Relaxed structures: P212121 ZnO2H2(010) on P63/mmc WS2(0001)

2 cells of ZnO2H2(010) on 9 of WS2(0001), with [10-1] along [11-20]; the film is strained by −0.3% and −2.5% in the plane and +1.8% along its normal. The learned potential PET-MAD placed the film on the substrate, for up to three pairs of terminations. DFT then relaxed up to 6 Å on each side of the interface, with the rest of the substrate held and the rest of the film rigid, and the same atoms of each slab alone.

The interface (64 H, 64 O, 72 S, 36 W and 32 Zn atoms), relaxed in r2SCAN+rVV10:
268
Lattice="9.5022 0 0 -4.7511 8.2292 0 0 0 57.6" pbc="T T F"
S 1.585 0.913 7.088
S 4.752 0.913 7.088
S 7.92 0.913 7.088
S 0.001 3.656 7.088
S 3.169 3.656 7.088
S 6.336 3.656 7.088
S -1.583 6.399 7.088
S 1.585 6.399 7.088
S 4.752 6.399 7.088
W -0.001 1.827 8.649
W 3.167 1.827 8.649
W 6.334 1.827 8.649
W -1.584 4.57 8.649
W 1.583 4.57 8.649
W 4.751 4.57 8.649
W -3.168 7.314 8.649
W 0 7.314 8.649
W 3.167 7.314 8.649
S 1.584 0.914 10.211
S 4.751 0.914 10.211
S 7.919 0.914 10.211
S 0 3.657 10.211
S 3.168 3.657 10.211
S 6.335 3.657 10.211
S -1.584 6.4 10.211
S 1.584 6.4 10.211
S 4.751 6.4 10.211
S 0 1.829 13.264
S 3.167 1.829 13.264
S 6.335 1.829 13.264
S -1.584 4.572 13.264
S 1.584 4.572 13.264
S 4.751 4.572 13.264
S -3.167 7.315 13.264
S 0 7.315 13.264
S 3.167 7.315 13.264
W 1.584 0.914 14.826
W 4.751 0.914 14.826
W 7.918 0.914 14.826
W 0 3.657 14.826
W 3.167 3.657 14.826
W 6.335 3.657 14.826
W -1.584 6.401 14.826
W 1.584 6.401 14.826
W 4.751 6.401 14.826
S 0 1.829 16.388
S 3.167 1.829 16.388
S 6.335 1.829 16.388
S -1.584 4.572 16.388
S 1.584 4.572 16.388
S 4.751 4.572 16.388
S -3.167 7.315 16.388
S 0 7.315 16.388
S 3.167 7.315 16.388
S 1.584 0.914 19.474
S 4.751 0.914 19.474
S 7.918 0.914 19.474
S 0 3.657 19.474
S 3.167 3.657 19.474
S 6.335 3.657 19.474
S -1.584 6.401 19.474
S 1.584 6.401 19.474
S 4.751 6.401 19.474
W 0 1.829 21.036
W 3.167 1.829 21.036
W 6.335 1.829 21.036
W -1.584 4.572 21.036
W 1.584 4.572 21.036
W 4.751 4.572 21.036
W -3.167 7.315 21.036
W 0 7.315 21.036
W 3.167 7.315 21.036
S 1.584 0.914 22.598
S 4.751 0.914 22.598
S 7.918 0.914 22.598
S 0 3.657 22.598
S 3.167 3.657 22.598
S 6.335 3.657 22.598
S -1.584 6.401 22.598
S 1.584 6.401 22.598
S 4.751 6.401 22.598
S -1.558 2.729 25.695
S 1.585 2.736 25.677
S 4.775 2.748 25.67
S -3.156 5.489 25.679
S 0.018 5.475 25.665
S 3.18 5.485 25.697
S -4.736 8.226 25.712
S -1.569 8.222 25.66
S 1.615 8.221 25.682
W 3.189 1.83 27.218
W 6.34 1.821 27.239
W -1.569 4.577 27.231
W 1.591 4.56 27.246
W 4.769 4.566 27.245
W -3.135 7.311 27.248
W 0.019 7.309 27.223
W 0.029 1.827 27.269
W 3.18 7.306 27.266
S 3.211 0.015 28.771
S 1.628 2.733 28.803
S 4.759 2.734 28.808
S 7.913 2.75 28.797
S -3.146 5.482 28.809
S 0.003 5.489 28.786
S 3.174 5.466 28.817
S -4.72 8.207 28.835
S 1.583 8.222 28.814
O 0.235 3.576 31.241
H 2.746 0.332 31.345
Zn -1.609 3.313 31.336
H 0.472 4.566 31.316
O -2.284 7.579 31.349
H 6.507 1.182 31.356
O 2.994 1.856 31.391
H 3.961 5.435 31.353
Zn -4.137 7.515 31.392
O 0.674 6.104 31.476
O 4.631 5.825 31.929
O 7.058 1.688 31.965
H 3.673 1.867 32.09
H 6.301 5.059 32.102
Zn 1.373 2.37 32.228
H 1.308 6.088 32.218
Zn -1.036 6.426 32.235
H 8.643 1.034 32.256
O -2.275 4.818 32.297
O 0.083 0.812 32.399
O 4.451 1.57 33.733
H 4.21 0.614 33.814
Zn 6.358 1.691 33.821
H 1.862 4.746 33.84
O 2.105 5.702 33.771
Zn 4.017 5.809 33.822
H -2.265 4.004 33.942
O 1.707 3.07 34.023
O -0.689 7.144 34.029
H -4.64 8.152 33.972
O 6.975 3.359 34.631
O 4.598 7.484 34.639
H 1.002 3.082 34.708
H -1.388 7.176 34.72
Zn 3.404 2.714 34.899
H 5.429 4.053 34.896
Zn 1.016 6.836 34.903
H 3.035 8.175 34.902
O 6.853 0.243 35.016
O 4.495 4.349 35.005
O 0.246 3.397 36.249
O -2.132 7.512 36.254
H 2.865 0.237 36.352
Zn -1.69 3.351 36.392
H 0.489 4.352 36.352
Zn -4.066 7.466 36.392
H 6.963 1.079 36.537
H 4.588 5.194 36.537
O 2.988 1.898 36.602
O 0.612 6.012 36.602
O 7.299 1.666 37.263
H 3.665 1.89 37.327
O 4.923 5.781 37.263
H 1.289 6.004 37.327
H 8.809 0.988 37.497
Zn 1.284 2.302 37.481
H 6.433 5.102 37.497
Zn -1.091 6.417 37.481
O 0.236 0.675 37.639
O -2.139 4.79 37.639
O 4.444 1.646 38.81
O 2.069 5.761 38.81
H 4.205 0.694 38.933
H 1.83 4.808 38.933
Zn 6.382 1.687 38.968
Zn 4.006 5.801 38.968
H -2.266 3.954 39.111
H -4.642 8.069 39.111
O 1.709 3.142 39.174
O -0.666 7.257 39.174
O 6.899 3.369 39.84
O 4.523 7.483 39.84
H 1.033 3.15 39.899
H -1.343 7.264 39.899
Zn 3.409 2.744 40.062
H 5.386 4.057 40.084
Zn 1.034 6.859 40.062
H 3.011 8.172 40.084
O 6.832 0.257 40.223
O 4.457 4.371 40.223
O 0.247 3.4 41.38
O -2.128 7.514 41.38
H 2.865 0.237 41.504
Zn -1.69 3.351 41.544
H 0.489 4.352 41.504
Zn -4.066 7.466 41.544
H 6.963 1.079 41.689
H 4.588 5.194 41.689
O 2.988 1.898 41.754
O 0.612 6.012 41.754
O 7.299 1.666 42.414
O 4.923 5.781 42.414
H 3.665 1.89 42.478
H 1.289 6.004 42.478
H 8.809 0.988 42.649
Zn 1.284 2.302 42.632
H 6.433 5.102 42.649
Zn -1.091 6.417 42.632
O 0.236 0.675 42.79
O -2.139 4.79 42.79
O 4.444 1.646 43.962
O 2.069 5.761 43.962
H 4.205 0.694 44.084
Zn 6.382 1.687 44.12
H 1.83 4.808 44.084
Zn 4.006 5.801 44.12
O 1.709 3.142 44.326
H -2.266 3.954 44.263
O -0.666 7.257 44.326
H -4.642 8.069 44.263
O 6.899 3.369 44.991
O 4.523 7.483 44.991
H 1.033 3.15 45.051
H -1.343 7.264 45.051
Zn 3.409 2.744 45.213
H 5.386 4.057 45.235
Zn 1.034 6.859 45.213
H 3.011 8.172 45.235
O 6.832 0.257 45.375
O 4.457 4.371 45.375
O 0.253 3.437 46.556
O -2.122 7.551 46.556
H 2.834 0.28 46.675
Zn -1.707 3.294 46.702
H 0.458 4.395 46.675
Zn -4.083 7.409 46.702
O 3.015 1.952 46.938
O 0.639 6.067 46.938
H 6.908 1.064 47.004
H 4.533 5.178 47.004
H 3.734 1.867 47.602
H 1.358 5.981 47.602
O 7.272 1.686 47.666
Zn 1.268 2.288 47.742
O 4.896 5.801 47.666
Zn -1.107 6.402 47.742
O 0.234 0.691 47.84
H 8.786 0.96 47.78
O -2.142 4.805 47.84
H 6.41 5.074 47.78
O 4.518 1.517 49.175
O 2.142 5.631 49.175
H 4.188 0.622 49.378
H 1.812 4.736 49.378
Zn 6.538 1.807 49.518
H -2.324 4.045 49.505
Zn 4.162 5.922 49.518
H -4.699 8.16 49.505
O 1.667 2.933 49.58
O -0.709 7.047 49.58
Zn 3.538 2.904 50.01
Zn 1.163 7.019 50.01
H 1.044 2.567 50.217
O 6.862 3.505 50.248
H -1.332 6.681 50.217
O 4.487 7.62 50.248
H 5.49 4.074 50.536
H 3.114 8.189 50.536
O 6.869 0.238 50.586
O 4.494 4.352 50.586

The strained slab of P212121 ZnO2H2(010) alone (64 H, 64 O and 32 Zn atoms), relaxed in r2SCAN+rVV10:
160
Lattice="9.5022 0 0 -4.7511 8.2292 0 0 0 33.6" pbc="T T F"
O 0.257 3.461 7.011
O -2.117 7.576 7.012
H 2.885 0.345 7.064
H 0.508 4.46 7.062
H 6.481 1.386 7.376
O 3.075 1.829 7.358
H 4.106 5.502 7.375
O 0.699 5.944 7.361
Zn -1.47 3.358 7.604
Zn -3.844 7.473 7.604
O 7.113 1.728 8.019
O 4.738 5.843 8.018
H 3.7 1.813 8.103
Zn 1.438 2.384 8.094
H 1.323 5.929 8.105
Zn -0.938 6.499 8.096
H 8.733 0.934 8.206
H 6.357 5.049 8.206
O 0.173 0.784 8.415
O -2.203 4.899 8.415
H 4.219 0.631 9.821
O 4.454 1.59 9.758
H 1.845 4.747 9.822
O 2.08 5.707 9.759
Zn 6.358 1.7 9.858
O 1.695 3.067 9.942
Zn 3.983 5.816 9.858
O -0.681 7.183 9.944
H -2.293 4.054 9.995
H -4.668 8.17 9.994
H 0.978 3.062 10.612
H -1.399 7.178 10.613
O 6.946 3.383 10.66
O 4.571 7.498 10.659
Zn 3.36 2.72 10.893
H 5.387 4.054 10.933
Zn 0.985 6.835 10.893
H 3.013 8.168 10.935
O 6.831 0.238 11.039
O 4.455 4.353 11.038
O 0.247 3.398 12.24
O -2.128 7.513 12.24
H 2.863 0.239 12.354
Zn -1.691 3.353 12.394
H 0.488 4.354 12.354
Zn -4.067 7.467 12.394
H 6.962 1.081 12.539
H 4.586 5.195 12.539
O 2.986 1.899 12.604
O 0.611 6.014 12.604
O 7.297 1.668 13.264
H 3.664 1.891 13.329
O 4.922 5.783 13.264
H 1.288 6.006 13.329
H 8.807 0.99 13.499
Zn 1.283 2.304 13.482
H 6.432 5.104 13.499
Zn -1.093 6.419 13.482
O 0.235 0.677 13.641
O -2.141 4.792 13.641
O 4.443 1.648 14.812
O 2.068 5.763 14.812
H 4.204 0.696 14.934
H 1.828 4.81 14.934
Zn 6.38 1.688 14.97
Zn 4.005 5.803 14.97
H -2.268 3.956 15.113
H -4.643 8.071 15.113
O 1.708 3.144 15.176
O -0.668 7.259 15.176
O 6.897 3.37 15.841
O 4.522 7.485 15.841
H 1.031 3.151 15.901
H -1.344 7.266 15.901
Zn 3.408 2.746 16.064
H 5.385 4.059 16.085
Zn 1.032 6.861 16.064
H 3.009 8.174 16.085
O 6.831 0.259 16.225
O 4.455 4.373 16.225
O 0.246 3.402 17.382
O -2.129 7.516 17.382
H 2.863 0.239 17.506
Zn -1.691 3.353 17.546
H 0.488 4.354 17.506
Zn -4.067 7.467 17.546
H 6.962 1.081 17.691
H 4.586 5.195 17.691
O 2.986 1.899 17.756
O 0.611 6.014 17.756
O 7.297 1.668 18.416
O 4.922 5.783 18.416
H 3.664 1.891 18.48
H 1.288 6.006 18.48
Zn 1.283 2.304 18.634
Zn -1.093 6.419 18.634
H 8.807 0.99 18.65
H 6.432 5.104 18.65
O 0.235 0.677 18.792
O -2.141 4.792 18.792
O 4.443 1.648 19.963
O 2.068 5.763 19.963
H 4.204 0.696 20.086
Zn 6.38 1.688 20.122
H 1.828 4.81 20.086
Zn 4.005 5.803 20.122
O 1.708 3.144 20.327
H -2.268 3.956 20.264
O -0.668 7.259 20.327
H -4.643 8.071 20.264
O 6.897 3.37 20.993
O 4.522 7.485 20.993
H 1.031 3.151 21.053
H -1.344 7.266 21.053
Zn 3.408 2.746 21.215
H 5.385 4.059 21.237
Zn 1.032 6.861 21.215
H 3.009 8.174 21.237
O 6.831 0.259 21.376
O 4.455 4.373 21.376
O 0.252 3.439 22.557
O -2.124 7.553 22.557
H 2.832 0.282 22.677
Zn -1.709 3.296 22.704
H 0.457 4.397 22.677
Zn -4.084 7.411 22.704
O 3.014 1.954 22.94
O 0.638 6.069 22.94
H 6.907 1.065 23.005
H 4.531 5.18 23.005
H 3.732 1.869 23.604
H 1.357 5.983 23.604
O 7.271 1.688 23.668
Zn 1.267 2.289 23.744
O 4.895 5.803 23.668
Zn -1.109 6.404 23.744
O 0.232 0.692 23.842
H 8.784 0.962 23.782
O -2.143 4.807 23.842
H 6.409 5.076 23.782
O 4.516 1.519 25.176
O 2.141 5.633 25.176
H 4.186 0.623 25.38
H 1.811 4.738 25.38
Zn 6.537 1.809 25.519
H -2.325 4.047 25.506
Zn 4.161 5.924 25.519
H -4.701 8.162 25.506
O 1.665 2.934 25.581
O -0.71 7.049 25.581
Zn 3.537 2.906 26.012
Zn 1.161 7.02 26.012
H 1.042 2.568 26.218
O 6.861 3.507 26.25
H -1.333 6.683 26.218
O 4.485 7.622 26.25
H 5.489 4.076 26.538
H 3.113 8.191 26.538
O 6.868 0.24 26.587
O 4.492 4.354 26.587
